Relaxed structures: P6/mmm ZrB2(0001) on Fd-3m HfMo2(111)

3 cells of ZrB2(0001) on 1 of HfMo2(111), with [01-10] along [10-1]; the film is strained by −2.8% and −2.8% in the plane and +2.0% along its normal. The learned potential PET-MAD placed the film on the substrate, for up to three pairs of terminations. DFT then relaxed up to 6 Å on each side of the interface, with the rest of the substrate held and the rest of the film rigid, and the same atoms of each slab alone.

The interface (24 B, 6 Hf, 12 Mo and 12 Zr atoms), relaxed in r2SCAN+rVV10:
54
Lattice="5.3282 0 0 -2.6641 4.6144 0 0 0 38.4" pbc="T T F"
Mo 1.289 0.737 6.726
Mo 4.044 0.738 6.725
Mo 2.661 3.127 6.734
Hf 0 3.077 8.2
Mo 2.664 1.537 8.781
Hf 5.326 0 9.319
Mo -1.331 2.306 10.919
Mo 1.331 2.306 10.919
Mo -0.002 4.61 10.917
Hf 0 0 12.536
Mo -0.001 3.075 13.057
Hf 2.661 1.538 13.666
Mo 0 1.515 15.234
Mo -1.354 3.855 15.24
Mo 1.35 3.852 15.235
Hf 2.665 1.533 17.201
Hf 0.002 3.07 17.597
Mo 2.664 4.61 17.658
B 1.778 0.011 19.188
B 3.549 0.011 19.188
B 0.902 1.527 19.189
B 4.424 1.527 19.188
B 1.788 3.062 19.189
B 3.539 3.062 19.188
Zr 2.663 1.533 21.005
Zr -0.001 3.071 20.997
Zr 2.663 4.61 20.994
B 0.885 1.532 22.797
B 4.44 1.533 22.796
B 1.775 3.073 22.797
B 3.551 3.073 22.796
B -0.89 4.609 22.796
B 0.887 4.609 22.796
Zr 2.663 1.534 24.599
Zr -0.001 3.072 24.599
Zr 2.663 4.61 24.599
B 0.887 1.534 26.408
B 4.439 1.534 26.408
B 1.775 3.072 26.408
B 3.551 3.072 26.408
B -0.889 4.61 26.408
B 0.887 4.61 26.408
Zr 2.661 1.532 28.201
Zr -0.003 3.07 28.201
Zr 2.661 4.609 28.201
B 0.885 1.531 30.018
B 4.436 1.53 30.019
B 1.772 3.068 30.019
B 3.549 3.069 30.018
B -0.892 4.606 30.019
B 0.885 4.607 30.018
Zr 2.661 1.533 31.751
Zr -0.003 3.071 31.751
Zr 2.661 4.609 31.751

The strained slab of P6/mmm ZrB2(0001) alone (24 B and 12 Zr atoms), relaxed in r2SCAN+rVV10:
36
Lattice="5.3282 0 0 -2.6641 4.6144 0 0 0 25.6" pbc="T T F"
B 3.554 0.008 6.573
B 0.89 1.546 6.573
B 4.43 1.525 6.572
B -1.774 3.084 6.573
B 1.765 3.063 6.572
B -0.898 4.6 6.572
Zr 2.66 1.536 8.252
Zr -0.004 3.074 8.253
Zr 2.66 4.612 8.253
B 0.884 1.536 10.081
B 4.436 1.536 10.081
B 1.772 3.074 10.081
B 3.548 3.074 10.081
B -0.892 4.612 10.081
B 0.884 4.612 10.081
Zr 2.66 1.536 11.882
Zr -0.004 3.074 11.882
Zr 2.66 4.612 11.882
B 0.884 1.536 13.691
B 4.436 1.536 13.691
B 1.772 3.074 13.691
B 3.548 3.074 13.691
B -0.892 4.612 13.691
B 0.884 4.612 13.691
Zr 2.659 1.534 15.484
Zr -0.006 3.072 15.484
Zr 2.659 4.611 15.484
B 0.882 1.533 17.301
B 4.434 1.532 17.302
B 1.77 3.07 17.302
B 3.546 3.071 17.301
B -0.894 4.609 17.302
B 0.882 4.61 17.301
Zr 2.658 1.535 19.034
Zr -0.006 3.073 19.034
Zr 2.658 4.612 19.034

The interface (24 B, 6 Hf, 12 Mo and 12 Zr atoms), relaxed in r2SCAN+rVV10:
54
Lattice="5.3282 0 0 -2.6641 4.6144 0 0 0 38.4" pbc="T T F"
Hf 2.669 1.548 6.524
Mo 0.009 0.002 6.939
Hf 0.009 3.083 7.456
Mo 1.337 0.77 9.056
Mo 4.001 0.77 9.059
Mo 2.668 3.074 9.058
Hf 0.003 3.079 10.685
Mo 2.664 1.537 11.208
Hf 0 0 11.75
Mo -1.318 2.307 13.374
Mo 1.321 2.316 13.372
Mo -0.012 4.601 13.368
Hf 2.659 4.606 15.035
Mo -0.013 3.07 15.694
Hf 2.653 1.531 15.778
Mo 0.848 1.481 17.913
Mo -1.732 3.052 17.912
Mo 0.909 4.497 17.9
B 2.672 1.476 19.365
B 4.44 1.475 19.373
B 0.009 3.014 19.406
B 1.788 3.008 19.375
B -0.876 4.56 19.374
B 2.671 4.553 19.409
Zr 0.898 1.478 21.198
Zr 3.56 3.014 21.198
Zr 0.896 4.554 21.197
B 2.672 1.478 22.995
B 4.449 1.477 22.994
B 0.008 3.016 22.996
B 1.784 3.015 22.994
B -0.88 4.553 22.994
B 2.672 4.554 22.996
Zr 0.896 1.478 24.8
Zr 3.56 3.016 24.8
Zr 0.896 4.554 24.8
B 2.672 1.478 26.609
B 4.448 1.478 26.609
B 0.008 3.016 26.609
B 1.784 3.016 26.609
B -0.88 4.554 26.609
B 2.672 4.554 26.609
Zr 0.895 1.476 28.402
Zr 3.559 3.014 28.402
Zr 0.895 4.553 28.402
B 2.67 1.474 30.22
B 4.446 1.475 30.219
B 0.006 3.012 30.22
B 1.782 3.013 30.219
B -0.882 4.551 30.219
B 2.67 4.55 30.22
Zr 0.894 1.477 31.952
Zr 3.559 3.015 31.952
Zr 0.894 4.553 31.952
